Relaxed point defects in Ca5Ga6O14 (Cmc21)

Each is one defect in a periodic cell, named by the atoms that it adds and removes. Nearby atoms may have rearranged, and its site needn't be the most stable one. Unless it was free, the lattice is the bulk crystal's, which may come from another functional.

One interstitial H atom (Ca20Ga24HO56, charge +1), loosely relaxed in r2SCAN:
101
Lattice="0 -11.2692 0 11.4901 0 0 5.745 -5.6346 10.4729" pbc="T T T"
Ca 0.074 -10.964 0.021
Ca 7.618 -10.193 0.005
Ca 9.814 -4.503 0.073
Ca 5.24 -5.424 0.226
Ca 1.656 -7.691 0.468
Ca 9.888 -7.723 0.48
Ca 4.053 -1.998 0.475
Ca 7.31 -2.05 0.563
O 5.726 -11.422 1.125
O 11.557 -5.741 1.144
O 11.523 -9.01 1.397
O 5.67 -3.398 1.385
O 2.635 -11.557 1.593
O 8.737 -11.612 1.64
O 8.499 -5.967 1.612
O 3.227 -5.881 1.582
O 8.242 -8.779 1.694
O 3.258 -8.74 1.74
O 2.447 -3.12 1.714
O 8.986 -3.14 1.704
O 5.764 -7.014 1.834
O 11.458 -1.3 1.785
Ga 7.443 -7.288 2.485
Ga 9.815 -1.651 2.49
Ga 1.621 -1.631 2.488
Ga 4.112 -7.3 2.553
Ga 2.764 -10.174 2.825
Ga 8.686 -10.182 2.831
Ga 8.545 -4.562 2.83
Ga 2.972 -4.505 2.835
Ga 5.736 -11.25 2.929
Ga 11.506 -5.633 2.954
Ga 11.486 -9.014 3.219
Ga 5.741 -3.378 3.214
O 5.773 -12.906 3.832
O 4.27 -10.536 3.829
O 7.17 -10.479 3.839
O 10.063 -4.855 3.839
O 12.981 -4.921 3.84
O 11.496 -7.278 3.867
O 10.042 -9.869 4
O 12.917 -9.867 4.022
O 7.172 -4.257 3.979
O 4.296 -4.178 4.041
O 13.306 -12.958 4.295
O 9.626 -12.95 4.299
O 3.911 -7.299 4.347
O 7.642 -7.3 4.294
Ca 3.914 -12.432 5.179
Ca 7.556 -12.36 5.214
Ca 11.457 -11.58 5.217
Ca 13.327 -6.759 5.244
Ca 9.691 -6.726 5.233
Ca 5.797 -5.925 5.254
Ca 4.175 -9.209 5.714
Ca 7.432 -9.163 5.707
Ca 13.099 -3.566 5.725
Ca 9.834 -3.539 5.726
O 5.738 -11.127 6.356
O 11.5 -5.456 6.375
O 11.469 -13.489 6.644
O 5.793 -7.869 6.626
O 14.219 -10.961 6.79
O 8.425 -5.303 6.838
O 8.164 -13.754 6.932
O 8.804 -10.95 6.859
O 14.5 -5.309 6.884
O 14.757 -13.774 6.953
O 11.471 -9.98 7.007
O 9.064 -8.102 6.957
O 14.001 -8.141 6.973
O 5.734 -4.38 7.057
Ga 13.144 -9.65 7.567
Ga 7.384 -15.255 7.725
Ga 15.576 -15.268 7.733
Ga 9.831 -9.615 7.722
Ga 14.31 -12.35 8.029
Ga 8.664 -12.366 8.055
Ga 8.562 -6.69 8.064
Ga 14.452 -6.714 8.088
Ga 5.74 -11.248 8.157
Ga 11.523 -5.589 8.179
Ga 5.771 -7.852 8.442
Ga 11.501 -13.453 8.459
O 11.613 -15.197 9.099
O 7.183 -11.982 9.085
O 15.773 -11.979 9.089
O 5.736 -9.596 9.075
O 12.924 -6.448 9.096
O 10.047 -6.29 9.084
O 12.866 -12.395 9.173
O 15.823 -7.011 9.243
O 9.974 -12.764 9.275
O 7.231 -7.057 9.259
O 7.608 -15.203 9.533
O 15.387 -15.201 9.543
O 13.379 -9.742 9.457
O 9.598 -9.569 9.529
H 13.192 -10.72 9.575
Ca 9.714 -15.678 10.444
Ca 7.535 -10.077 10.438

One interstitial H atom (Ca20Ga24HO56, charge -1), relaxed in r2SCAN:
101
Lattice="0 -11.2692 0 11.4901 0 0 5.745 -5.6346 10.4729" pbc="T T T"
Ca 1.786 -4.517 0.041
Ca 9.708 -4.515 0.04
Ca 1.606 -7.704 0.488
Ca 9.886 -7.703 0.487
Ca 4.118 -2.065 0.459
Ca 7.375 -2.065 0.458
O 11.491 -6.059 1.033
O 5.746 -11.402 1.109
O 11.491 -9.097 1.372
O 5.747 -3.384 1.373
O 2.69 -11.587 1.601
O 8.799 -11.588 1.602
O 3.082 -5.935 1.598
O 8.408 -5.93 1.595
O 3.278 -8.773 1.698
O 8.213 -8.772 1.696
O 2.562 -3.114 1.721
O 8.932 -3.114 1.719
O 5.747 -6.941 1.764
O 11.489 -1.135 1.828
H 11.493 -3.81 2.072
Ga 4.096 -7.282 2.467
Ga 7.398 -7.279 2.467
Ga 1.627 -1.674 2.456
Ga 9.862 -1.673 2.46
Ga 2.763 -10.182 2.809
Ga 8.72 -10.181 2.808
Ga 11.491 -5.357 2.773
Ga 2.978 -4.545 2.837
Ga 8.515 -4.543 2.836
Ga 5.741 -11.257 2.912
Ga 11.486 -8.943 3.187
Ga 5.744 -3.372 3.194
O 11.491 -7.188 3.737
O 5.745 -12.903 3.833
O 4.283 -10.52 3.819
O 7.201 -10.518 3.817
O 9.975 -4.93 3.87
O 13.008 -4.931 3.871
O 10.039 -9.788 4.009
O 12.933 -9.792 4.007
O 4.329 -4.223 4.014
O 7.162 -4.222 4.012
O 9.65 -12.941 4.278
O 13.333 -12.942 4.274
O 3.921 -7.319 4.28
O 7.575 -7.317 4.28
Ca 9.711 -6.8 5.14
Ca 13.272 -6.803 5.139
Ca 3.914 -12.394 5.189
Ca 7.576 -12.391 5.189
Ca 11.492 -11.56 5.203
Ca 5.747 -5.932 5.228
Ca 4.106 -9.192 5.694
Ca 7.394 -9.191 5.692
Ca 9.85 -3.579 5.694
Ca 13.137 -3.581 5.694
O 5.747 -11.116 6.356
O 11.493 -5.502 6.352
O 11.493 -13.524 6.591
O 5.75 -7.891 6.616
O 8.801 -10.953 6.817
O 14.185 -10.954 6.816
O 8.444 -5.315 6.828
O 14.542 -5.315 6.829
O 8.203 -13.764 6.922
O 14.783 -13.766 6.924
O 9.045 -8.135 6.922
O 13.943 -8.135 6.922
O 11.493 -10.009 7.04
O 5.748 -4.369 7.03
Ga 7.402 -15.264 7.704
Ga 15.584 -15.266 7.706
Ga 9.836 -9.636 7.715
Ga 13.151 -9.635 7.713
Ga 8.692 -12.355 8.038
Ga 14.294 -12.354 8.037
Ga 8.552 -6.724 8.027
Ga 14.435 -6.724 8.027
Ga 5.748 -11.254 8.164
Ga 11.492 -5.619 8.152
Ga 11.495 -13.509 8.409
Ga 5.749 -7.88 8.437
O 11.495 -15.241 9.074
O 7.208 -11.997 9.058
O 15.778 -11.995 9.057
O 5.749 -9.611 9.098
O 10.041 -6.368 9.059
O 12.942 -6.371 9.057
O 10.059 -12.659 9.202
O 12.928 -12.657 9.202
O 7.196 -7.028 9.21
O 15.791 -7.03 9.209
O 7.6 -15.215 9.511
O 15.387 -15.214 9.513
O 9.625 -9.587 9.523
O 13.363 -9.585 9.521
Ca 9.661 -15.767 10.442
Ca 13.327 -15.772 10.441
Ca 5.749 -16.587 10.459
Ca 11.495 -10.969 10.469

One interstitial H atom (Ca40Ga48HO112, atomic moments summing to 0.6 μB), relaxed in r2SCAN:
201
Lattice="0 11.2692 -10.4729 0 11.2692 10.4729 11.4901 0 -10.4729" pbc="T T T"
Ga 11.489 13.529 -17.748
O 10.049 12.682 -16.952
O 9.646 9.589 -16.65
Ca 7.57 10.144 -15.734
Ca 9.854 7.706 -15.234
Ca 7.378 13.34 -15.233
O 5.744 11.41 -14.589
O 8.793 11.585 -14.102
O 8.206 8.77 -14.005
O 9.029 14.403 -14.006
Ga 7.394 7.273 -13.228
Ga 9.838 12.908 -13.225
Ga 8.693 10.179 -12.89
Ga 8.544 15.811 -12.891
Ga 5.745 11.275 -12.786
Ga 5.745 14.658 -12.504
O 10.038 4.897 -11.869
O 4.297 10.526 -11.874
O 7.194 10.529 -11.874
O 5.745 12.921 -11.861
O 10.042 16.16 -11.872
O 10.047 9.864 -11.712
O 7.188 15.502 -11.714
O 7.583 7.326 -11.416
O 9.647 12.955 -11.414
Ca 5.742 5.942 -10.471
Ca 9.65 6.777 -10.504
Ca 3.923 12.393 -10.498
Ca 7.571 12.399 -10.498
Ca 9.665 18.03 -10.498
Ca 9.842 3.558 -10.001
Ca 4.101 9.202 -9.997
Ca 7.363 9.208 -9.994
Ca 9.853 14.836 -9.995
O 11.489 5.424 -9.358
O 5.742 11.132 -9.351
O 11.489 2.251 -9.097
O 5.733 7.886 -9.087
O 8.441 5.324 -8.868
O 2.695 10.959 -8.865
O 8.791 10.957 -8.869
O 8.442 16.591 -8.865
O 8.199 2.5 -8.77
O 2.455 8.137 -8.768
O 8.994 8.147 -8.764
O 3.291 13.772 -8.772
O 8.204 13.771 -8.768
O 9.035 19.407 -8.769
O 5.744 4.37 -8.673
O -0.001 10.005 -8.673
O 5.745 15.64 -8.673
Ga 7.396 4 -7.991
Ga 1.65 9.636 -7.99
Ga 9.837 9.632 -7.993
Ga 4.093 15.27 -7.989
Ga 7.396 15.269 -7.989
Ga 9.839 20.904 -7.988
Ga 8.693 1.096 -7.654
Ga 2.944 6.729 -7.654
Ga 8.531 6.729 -7.653
Ga 2.797 12.368 -7.655
Ga 8.694 12.36 -7.655
Ga 8.546 17.999 -7.655
Ga 11.488 5.665 -7.54
Ga 5.744 11.268 -7.547
Ga 5.738 7.883 -7.267
Ga 5.75 19.152 -7.267
O 7.196 0.745 -6.635
O 1.447 6.379 -6.635
O 10.021 6.372 -6.625
O 5.742 9.621 -6.625
O 4.294 12.014 -6.636
O 7.194 12.013 -6.637
O -0.001 15.267 -6.636
O 10.043 17.648 -6.635
O 5.748 20.89 -6.625
O 4.296 7.039 -6.474
O 7.176 7.035 -6.475
O 1.44 12.682 -6.481
O 10.046 12.674 -6.475
O 4.313 18.304 -6.473
O 7.193 18.309 -6.475
O 7.587 3.95 -6.18
O 3.9 3.951 -6.178
O 1.843 9.589 -6.178
O 9.646 9.582 -6.181
O 3.902 15.219 -6.179
O 7.589 15.221 -6.179
Ca 1.826 4.509 -5.262
Ca 9.665 4.503 -5.266
Ca 3.919 10.144 -5.262
Ca 7.571 10.141 -5.266
Ca 1.823 15.773 -5.266
Ca 9.663 15.779 -5.263
Ca 5.744 5.332 -5.235
Ca 0 10.971 -5.237
Ca 5.746 16.601 -5.235
Ca 4.107 2.069 -4.762
Ca 1.635 7.706 -4.762
Ca 9.852 7.704 -4.757
Ca 4.111 13.34 -4.76
Ca 7.381 13.339 -4.762
Ca 1.636 18.973 -4.758
O 0 5.774 -4.111
O 5.745 11.41 -4.116
O -0.001 17.041 -4.114
O 5.742 3.386 -3.851
O 0 9.022 -3.852
O 5.747 14.655 -3.852
O 8.443 5.949 -3.628
O 3.047 5.953 -3.628
O 2.696 11.585 -3.63
O 8.792 11.584 -3.631
O 3.046 17.219 -3.628
O 8.443 17.221 -3.628
O 2.459 3.136 -3.53
O 3.284 8.769 -3.534
O 8.203 8.77 -3.532
O 2.461 14.404 -3.532
O 9.031 14.403 -3.533
O 3.286 20.038 -3.534
O 5.746 6.904 -3.438
O 0 12.54 -3.435
O 5.744 18.172 -3.438
Ga 1.652 1.636 -2.755
Ga 4.096 7.275 -2.755
Ga 7.397 7.272 -2.753
Ga 1.652 12.908 -2.753
Ga 9.838 12.905 -2.755
Ga 4.093 18.541 -2.753
Ga 2.949 4.546 -2.418
Ga 2.798 10.177 -2.419
Ga 8.692 10.178 -2.418
Ga 2.948 15.813 -2.417
Ga 8.543 15.812 -2.42
Ga 2.799 21.446 -2.42
Ga 0.001 5.639 -2.307
Ga 5.746 11.275 -2.312
Ga 0.001 16.907 -2.31
Ga 0.001 9.022 -2.031
Ga 5.747 14.658 -2.032
Ga 0 20.292 -2.03
O 1.453 4.898 -1.395
O 0.001 7.285 -1.385
O 4.296 10.53 -1.402
O 7.193 10.526 -1.4
O 5.747 12.921 -1.388
O 1.449 16.16 -1.398
O 0.001 18.554 -1.387
O 4.302 4.235 -1.24
O 1.444 9.865 -1.24
O 10.047 9.868 -1.241
O 4.304 15.503 -1.241
O 7.189 15.503 -1.241
O 1.444 21.137 -1.242
O 1.848 1.682 -0.945
O 3.908 7.327 -0.943
O 7.593 7.32 -0.943
O 1.843 12.955 -0.942
O 9.642 12.951 -0.944
O 3.898 18.59 -0.943
Ca 0 0.303 0.001
Ca 5.75 5.942 0.002
Ca 1.841 6.777 -0.029
Ca 0.001 11.579 0.007
Ca 3.919 12.4 -0.026
Ca 7.568 12.392 -0.025
Ca 1.825 18.03 -0.025
Ca 1.645 3.558 0.472
Ca 4.126 9.209 0.479
Ca 7.388 9.201 0.476
Ca 1.635 14.836 0.478
O 5.746 11.132 1.122
O -0.001 16.765 1.122
O 5.756 7.886 1.385
O -0.001 13.525 1.387
O 3.047 5.324 1.607
O 2.697 10.959 1.603
O 8.793 10.957 1.609
O 3.046 16.591 1.608
H 0 7.352 1.721
O 2.496 8.147 1.711
O 3.286 13.773 1.704
O 0 10.026 1.809
Ga 1.654 9.633 2.48
Ga 4.093 15.269 2.484
Ga 2.958 6.729 2.823
Ga 2.796 12.363 2.816
Ga 5.747 11.268 2.926
Ga 0 16.9 2.926
Ga -0.001 13.515 3.207
O 1.465 6.372 3.848
O 4.295 12.013 3.834
O 0 15.254 3.85
O 1.444 12.674 3.997
O 1.843 9.583 4.292
Ca 3.918 10.141 5.206
Ca -0.001 10.963 5.232
O -0.001 9.02 6.623
O 2.698 11.583 6.841
O 0 12.537 7.035

One interstitial Li atom (Ca20Ga24LiO56, charge +1), loosely relaxed in r2SCAN:
101
Lattice="0 -11.2692 0 11.4901 0 0 5.745 -5.6346 10.4729" pbc="T T T"
Ca 5.833 -5.352 0.044
Ca 1.595 -7.736 0.488
Ca 9.788 -7.669 0.451
Ca 4.156 -2.105 0.474
Ca 7.431 -2.05 0.493
O 5.803 -11.435 1.13
O 11.422 -5.741 1.115
O 11.424 -9.043 1.326
O 5.8 -3.397 1.407
O 8.348 -5.906 1.545
O 2.773 -11.627 1.584
O 2.982 -5.976 1.636
O 8.851 -11.532 1.668
O 3.269 -8.797 1.693
O 8.154 -8.724 1.721
O 2.461 -3.146 1.668
O 9.113 -3.108 1.723
O 11.54 -1.217 1.818
O 5.706 -6.877 1.884
Ga 4.041 -7.296 2.48
Ga 7.376 -7.226 2.525
Ga 1.697 -1.641 2.471
Ga 9.899 -1.597 2.511
Ga 2.845 -10.229 2.799
Ga 8.701 -10.099 2.845
Ga 2.894 -4.538 2.804
Ga 8.574 -4.532 2.759
Ga 5.799 -11.296 2.935
Ga 11.472 -5.646 2.917
Ga 11.542 -9.076 3.128
Ga 5.746 -3.411 3.22
O 11.704 -7.327 3.726
O 4.335 -10.546 3.831
O 12.877 -4.831 3.839
O 5.817 -12.945 3.862
O 7.224 -10.522 3.866
O 12.911 -10.011 3.919
O 9.936 -5.107 3.894
O 10.001 -9.592 4.038
O 4.248 -4.206 3.998
O 7.221 -4.234 3.977
O 9.76 -12.957 4.326
O 13.427 -12.98 4.279
O 3.784 -7.378 4.288
O 7.674 -7.256 4.339
Ca 9.922 -7.222 5.128
Li 7.844 -5.552 5.094
Ca 4.004 -12.429 5.209
Ca 7.664 -12.406 5.215
Ca 13.288 -6.751 5.226
Ca 11.645 -11.614 5.281
Ca 5.164 -5.929 5.413
Ca 4.037 -9.27 5.722
Ca 7.298 -9.197 5.743
Ca 10.002 -3.629 5.727
Ca 13.236 -3.541 5.684
O 5.729 -11.124 6.353
O 11.522 -5.603 6.359
O 11.61 -13.555 6.634
O 5.62 -7.881 6.617
O 14.098 -10.985 6.817
O 14.715 -5.392 6.808
O 8.47 -5.313 6.816
O 8.318 -13.806 6.931
O 8.753 -10.966 6.868
O 13.914 -8.142 6.938
O 14.831 -13.777 6.95
O 11.456 -9.942 6.988
O 8.975 -8.178 6.958
O 5.79 -4.307 7.021
Ga 7.442 -15.25 7.729
Ga 9.813 -9.665 7.74
Ga 13.098 -9.629 7.723
Ga 15.638 -15.245 7.756
Ga 14.296 -12.363 8.046
Ga 8.554 -6.73 8.026
Ga 8.729 -12.391 8.067
Ga 14.456 -6.77 8.07
Ga 5.784 -11.287 8.152
Ga 11.499 -5.668 8.167
Ga 5.742 -7.893 8.439
Ga 11.536 -13.538 8.455
O 11.467 -15.282 9.069
O 7.206 -12.077 9.067
O 15.791 -11.975 9.052
O 5.836 -9.631 9.056
O 10.044 -6.413 9.061
O 12.978 -6.349 9.075
O 10.121 -12.63 9.212
O 7.147 -6.951 9.159
O 13.001 -12.751 9.271
O 15.759 -7.147 9.287
O 15.384 -15.253 9.54
O 7.616 -15.217 9.532
O 9.672 -9.607 9.55
O 13.334 -9.585 9.524
Ca 9.667 -15.814 10.446
Ca 7.607 -10.193 10.439
Ca 15.456 -10.074 10.397
Ca 17.224 -16.618 10.464
Ca 13.296 -15.752 10.465

One interstitial F atom (Ca20FGa24O56, charge -1), loosely relaxed in r2SCAN:
101
Lattice="0 -11.2692 0 11.4901 0 0 5.745 -5.6346 10.4729" pbc="T T T"
Ca 0.005 -10.948 0
Ca 1.737 -4.483 0.083
Ca 9.765 -4.482 0.083
Ca 1.615 -7.712 0.477
Ca 9.872 -7.712 0.477
Ca 4.131 -2.065 0.455
Ca 7.368 -2.068 0.454
O 5.745 -11.412 1.108
O 11.487 -6.106 1.067
O 11.489 -9.086 1.378
O 5.749 -3.395 1.38
O 2.689 -11.582 1.585
O 8.797 -11.585 1.589
O 3.057 -5.938 1.612
O 8.427 -5.935 1.608
O 3.286 -8.773 1.698
O 8.202 -8.774 1.696
F 11.497 -3.701 1.746
O 2.604 -3.089 1.737
O 8.894 -3.092 1.736
O 5.745 -6.917 1.779
O 11.488 -12.281 1.923
Ga 4.092 -7.277 2.47
Ga 7.398 -7.277 2.469
Ga 1.621 -1.668 2.45
Ga 9.867 -1.668 2.456
Ga 2.769 -10.189 2.803
Ga 8.714 -10.189 2.804
Ga 11.491 -5.524 2.811
Ga 2.978 -4.535 2.835
Ga 8.516 -4.536 2.834
Ga 5.742 -11.271 2.914
Ga 11.487 -8.985 3.193
Ga 5.747 -3.385 3.201
O 5.745 -12.915 3.838
O 4.285 -10.529 3.817
O 7.198 -10.526 3.817
O 11.493 -7.24 3.794
O 10.019 -4.911 3.825
O 12.963 -4.91 3.826
O 10.031 -9.808 4.01
O 12.941 -9.813 4.009
O 4.326 -4.238 4.022
O 7.169 -4.235 4.022
O 9.642 -12.954 4.278
O 13.34 -12.957 4.272
O 3.913 -7.319 4.283
O 7.581 -7.316 4.282
Ca 3.913 -12.399 5.192
Ca 7.577 -12.395 5.192
Ca 11.491 -11.57 5.189
Ca 9.694 -6.783 5.159
Ca 13.291 -6.783 5.159
Ca 5.748 -5.936 5.229
Ca 4.103 -9.2 5.695
Ca 7.396 -9.198 5.694
Ca 9.85 -3.571 5.683
Ca 13.132 -3.571 5.685
O 11.493 -5.49 6.342
O 5.747 -11.122 6.355
O 11.491 -13.526 6.59
O 5.749 -7.889 6.608
O 8.797 -10.953 6.823
O 14.19 -10.955 6.821
O 8.442 -5.318 6.823
O 14.542 -5.318 6.824
O 8.208 -13.762 6.93
O 14.776 -13.765 6.931
O 9.046 -8.135 6.924
O 13.942 -8.134 6.923
O 11.493 -10.018 7.05
O 5.748 -4.364 7.025
Ga 7.402 -15.263 7.701
Ga 15.584 -15.266 7.703
Ga 9.834 -9.637 7.722
Ga 13.154 -9.638 7.72
Ga 14.3 -12.349 8.049
Ga 8.55 -6.725 8.031
Ga 14.437 -6.726 8.031
Ga 8.688 -12.348 8.05
Ga 11.493 -5.612 8.144
Ga 5.749 -11.252 8.164
Ga 11.495 -13.507 8.409
Ga 5.749 -7.875 8.429
O 12.94 -6.369 9.05
O 11.496 -15.24 9.072
O 7.205 -11.986 9.072
O 15.782 -11.987 9.071
O 5.751 -9.606 9.077
O 10.044 -6.363 9.051
O 10.06 -12.661 9.206
O 12.93 -12.661 9.207
O 7.192 -7.025 9.212
O 15.793 -7.03 9.212
O 7.6 -15.219 9.509
O 15.386 -15.22 9.51
O 9.617 -9.584 9.53
O 13.372 -9.584 9.527
Ca 9.662 -15.771 10.44
Ca 13.325 -15.778 10.44
Ca 11.497 -10.963 10.463

One interstitial F atom (Ca20FGa24O56, charge +1), relaxed in r2SCAN:
101
Lattice="0 -11.2692 0 11.4901 0 0 5.745 -5.6346 10.4729" pbc="T T T"
Ca 5.746 -5.285 0.009
Ca 1.885 -7.693 0.319
Ca 9.587 -7.685 0.312
Ca 4.149 -2.044 0.489
Ca 7.338 -2.043 0.488
O 5.742 -11.439 1.128
O 11.482 -7.001 1.424
F 11.489 -4.644 1.355
O 5.743 -3.385 1.391
O 2.675 -11.547 1.584
O 8.804 -11.546 1.588
O 11.481 -8.504 1.589
O 3.015 -5.92 1.575
O 8.469 -5.916 1.575
O 3.353 -8.758 1.699
O 8.131 -8.755 1.7
O 2.511 -3.075 1.702
O 8.976 -3.071 1.702
O 5.743 -6.798 1.828
O 11.487 -1.178 1.808
Ga 4.093 -7.22 2.481
Ga 7.395 -7.215 2.485
Ga 1.646 -1.611 2.475
Ga 9.837 -1.605 2.478
Ga 2.819 -10.155 2.801
Ga 8.659 -10.152 2.803
Ga 2.934 -4.512 2.796
Ga 8.553 -4.507 2.795
Ga 5.742 -11.29 2.935
Ga 11.487 -5.703 2.99
Ga 5.744 -3.404 3.21
Ga 11.482 -8.921 3.464
O 5.748 -12.934 3.849
O 4.289 -10.544 3.832
O 7.189 -10.535 3.834
O 10.031 -4.901 3.822
O 12.947 -4.907 3.822
O 10.034 -9.887 3.969
O 12.938 -9.878 3.969
O 4.289 -4.24 3.99
O 7.193 -4.25 3.986
O 11.482 -7.242 4.126
O 9.656 -12.953 4.291
O 13.321 -12.956 4.287
O 3.887 -7.312 4.284
O 7.596 -7.309 4.288
Ca 3.92 -12.411 5.199
Ca 7.57 -12.401 5.203
Ca 11.496 -11.603 5.238
Ca 5.735 -5.926 5.217
Ca 9.592 -6.667 5.275
Ca 13.377 -6.676 5.274
Ca 4.099 -9.197 5.686
Ca 7.383 -9.19 5.688
Ca 9.869 -3.537 5.719
Ca 13.119 -3.544 5.717
O 5.738 -11.137 6.335
O 11.494 -5.365 6.374
O 5.738 -7.869 6.571
O 11.496 -13.478 6.668
O 8.814 -10.924 6.817
O 14.148 -10.935 6.81
O 8.996 -8.112 6.943
O 13.977 -8.118 6.943
O 8.449 -5.289 6.879
O 14.544 -5.301 6.877
O 14.785 -13.75 6.969
O 8.201 -13.744 6.968
O 11.486 -9.938 6.954
O 5.748 -4.381 7.063
Ga 15.59 -15.251 7.734
Ga 7.394 -15.244 7.732
Ga 9.856 -9.589 7.686
Ga 13.118 -9.595 7.686
Ga 8.716 -12.306 8.033
Ga 14.272 -12.31 8.032
Ga 5.748 -11.243 8.135
Ga 8.543 -6.711 8.073
Ga 14.438 -6.72 8.075
Ga 11.491 -5.593 8.161
Ga 5.745 -7.886 8.374
Ga 11.496 -13.508 8.489
O 5.756 -9.599 9.03
O 11.489 -15.241 9.129
O 7.216 -11.928 9.071
O 15.765 -11.916 9.07
O 10.052 -6.372 9.068
O 12.93 -6.37 9.067
O 7.175 -7.065 9.227
O 15.797 -7.086 9.236
O 10.019 -12.683 9.262
O 12.98 -12.702 9.271
O 13.29 -9.551 9.5
O 9.688 -9.545 9.5
O 7.556 -15.266 9.557
O 15.425 -15.27 9.558
Ca 5.744 -16.733 10.363
Ca 7.612 -9.98 10.375
Ca 15.377 -9.961 10.368
Ca 9.685 -15.813 10.463
Ca 13.295 -15.812 10.463

One interstitial F atom (Ca20FGa24O56, atomic moments summing to 0.9 μB), relaxed in r2SCAN:
101
Lattice="0 -11.2692 0 11.4901 0 0 5.745 -5.6346 10.4729" pbc="T T T"
Ca 1.748 -7.757 0.386
Ca 9.746 -7.755 0.386
Ca 4.146 -2.042 0.474
Ca 7.349 -2.039 0.474
O 5.748 -11.421 1.12
O 11.491 -6.585 1.299
O 11.491 -8.954 1.417
O 5.748 -3.381 1.385
F 11.493 -4.23 1.454
O 2.689 -11.552 1.586
O 8.809 -11.55 1.585
O 3.034 -5.918 1.581
O 8.454 -5.913 1.574
O 3.34 -8.764 1.693
O 8.156 -8.762 1.696
O 2.561 -3.072 1.719
O 8.935 -3.071 1.717
O 5.747 -6.832 1.809
O 11.494 -1.182 1.818
Ga 4.092 -7.235 2.467
Ga 7.403 -7.232 2.467
Ga 1.654 -1.622 2.468
Ga 9.844 -1.621 2.466
Ga 2.802 -10.159 2.806
Ga 8.695 -10.158 2.807
Ga 2.954 -4.517 2.811
Ga 8.537 -4.516 2.807
Ga 5.745 -11.274 2.927
Ga 11.49 -5.625 2.925
Ga 5.746 -3.39 3.205
Ga 11.492 -8.957 3.261
O 5.744 -12.92 3.844
O 4.295 -10.526 3.828
O 7.2 -10.53 3.826
O 10.024 -4.898 3.824
O 12.955 -4.895 3.825
O 10.041 -9.842 3.99
O 12.943 -9.842 3.987
O 11.492 -7.262 3.962
O 4.307 -4.234 4.002
O 7.187 -4.232 4.001
O 9.651 -12.942 4.282
O 13.333 -12.943 4.284
O 3.898 -7.309 4.276
O 7.595 -7.308 4.276
Ca 3.919 -12.392 5.199
Ca 7.572 -12.395 5.197
Ca 11.491 -11.568 5.213
Ca 9.652 -6.731 5.217
Ca 13.33 -6.728 5.219
Ca 5.747 -5.934 5.209
Ca 4.101 -9.189 5.689
Ca 7.392 -9.19 5.687
Ca 9.861 -3.549 5.699
Ca 13.123 -3.548 5.701
O 5.747 -11.139 6.347
O 11.493 -5.42 6.352
O 11.491 -13.495 6.624
O 5.747 -7.877 6.587
O 8.797 -10.939 6.829
O 14.185 -10.937 6.83
O 8.449 -5.312 6.835
O 14.535 -5.313 6.837
O 8.2 -13.754 6.945
O 14.783 -13.751 6.948
O 9.023 -8.123 6.932
O 13.958 -8.122 6.932
O 11.49 -9.996 7.018
O 5.746 -4.374 7.026
Ga 7.399 -15.265 7.697
Ga 15.584 -15.264 7.698
Ga 9.844 -9.614 7.702
Ga 13.136 -9.612 7.701
Ga 8.691 -12.333 8.047
Ga 14.29 -12.33 8.049
Ga 8.547 -6.717 8.051
Ga 14.44 -6.718 8.053
Ga 11.493 -5.598 8.147
Ga 5.747 -11.25 8.151
Ga 11.491 -13.497 8.443
Ga 5.75 -7.876 8.402
O 5.751 -9.605 9.048
O 11.492 -15.234 9.092
O 7.204 -11.959 9.086
O 15.777 -11.955 9.087
O 10.051 -6.366 9.055
O 12.935 -6.363 9.056
O 10.036 -12.667 9.234
O 12.946 -12.667 9.236
O 7.186 -7.042 9.221
O 15.8 -7.048 9.223
O 7.593 -15.265 9.509
O 15.39 -15.265 9.51
O 9.661 -9.549 9.513
O 13.322 -9.547 9.512
Ca 5.745 -16.627 10.445
Ca 9.681 -15.793 10.445
Ca 13.303 -15.791 10.448
Ca 7.592 -10.027 10.434
Ca 15.395 -10.019 10.429
Ca 11.497 -10.932 10.472
